Relaxed structures: In0.1875Ga0.8125P/GaAs0.1875P0.5Sb0.3125 on GaAs(001)

Each layer is strained to the substrate's lattice, and an alloy is one quasirandom cell.

A superlattice of the two layers (As4Ga44In4P38Sb6), relaxed in r2SCAN:
96
Lattice="7.9917 0 0 0 7.9917 0 0 0 33.3107" pbc="T T T"
Ga 3.998 0.002 0.545
Ga 4.002 3.995 0.552
In 0 0.118 0.703
Ga 7.986 3.893 0.699
P 2.146 0.011 2.028
P 5.847 0.01 2.032
P 2.049 3.975 1.957
P 5.943 3.973 1.968
Ga 2.088 2.008 3.335
Ga 5.906 2.005 3.339
Ga 2.056 5.977 3.302
Ga 5.937 5.977 3.306
P 0.002 1.993 4.514
P 0.001 5.993 4.516
P 3.995 5.979 4.732
P 3.996 2.007 4.777
In 0.001 3.992 6.059
Ga 3.996 4.002 6.09
In 0.001 7.99 6.061
Ga 3.996 7.98 6.099
P 2.103 3.997 7.497
P 5.89 3.997 7.498
P 2.089 7.987 7.52
P 5.904 7.987 7.521
Ga 2.053 2.01 8.827
Ga 5.939 2.011 8.829
Ga 2.052 5.977 8.831
Ga 5.941 5.977 8.833
P 0.002 2.086 10.068
P 0.002 5.901 10.067
P 3.995 1.994 10.231
P 3.995 5.994 10.232
Ga 0.003 3.996 11.484
In 0.002 7.987 11.504
Ga 3.994 3.993 11.555
Ga 3.996 7.99 11.571
P 1.981 3.994 12.865
P 6.011 3.994 12.85
P 2.076 7.986 12.958
P 5.918 7.986 12.953
Ga 1.997 2.015 14.226
Ga 5.997 2.021 14.212
Ga 2.008 5.97 14.242
Ga 5.985 5.962 14.229
P 4.004 2.025 15.526
P 7.986 2.003 15.558
P 4.003 5.963 15.57
P 7.985 5.983 15.556
Ga 4.025 0.027 16.828
Ga 4.008 3.967 16.892
Ga 7.985 3.996 16.908
Ga 7.954 7.986 16.876
P 5.966 0.015 18.2
P 2.019 3.974 18.21
P 5.98 3.982 18.241
As 2.018 0.008 18.253
Ga 5.883 6.013 19.516
Ga 5.988 1.981 19.584
Ga 2.002 2.066 19.635
Ga 2.12 5.911 19.568
P 4.011 2.008 20.942
P 7.975 2.02 20.948
P 4.018 5.97 20.981
Sb 7.981 5.983 21.038
Ga 3.943 0.022 22.279
Ga 4.106 3.956 22.334
Ga 0.096 0.188 22.418
Ga 7.841 3.818 22.472
Sb 5.979 0.042 23.888
As 2.051 0.119 23.866
P 5.942 3.882 23.869
Sb 2.013 3.951 23.891
Ga 5.994 5.81 25.211
Ga 1.992 6.132 25.265
Ga 2.066 1.945 25.538
Ga 5.924 2.105 25.479
P 4.015 2.013 26.89
As 7.973 2.018 26.901
Sb 4.012 5.994 26.856
Sb 7.969 5.985 26.869
Ga 4.075 0.158 28.333
Ga 3.975 3.854 28.348
Ga 7.898 0.091 28.403
Ga 0.023 3.918 28.449
As 2.023 0.063 29.713
P 2.051 3.929 29.739
P 5.943 3.947 29.705
P 5.954 0.076 29.778
Ga 2.158 5.945 31.005
Ga 5.84 5.983 30.983
Ga 2.015 2.048 31.196
Ga 5.971 2.042 31.165
Sb 7.989 5.913 32.414
P 4 2.007 32.534
P 7.983 2.104 32.48
P 4.004 5.988 32.485
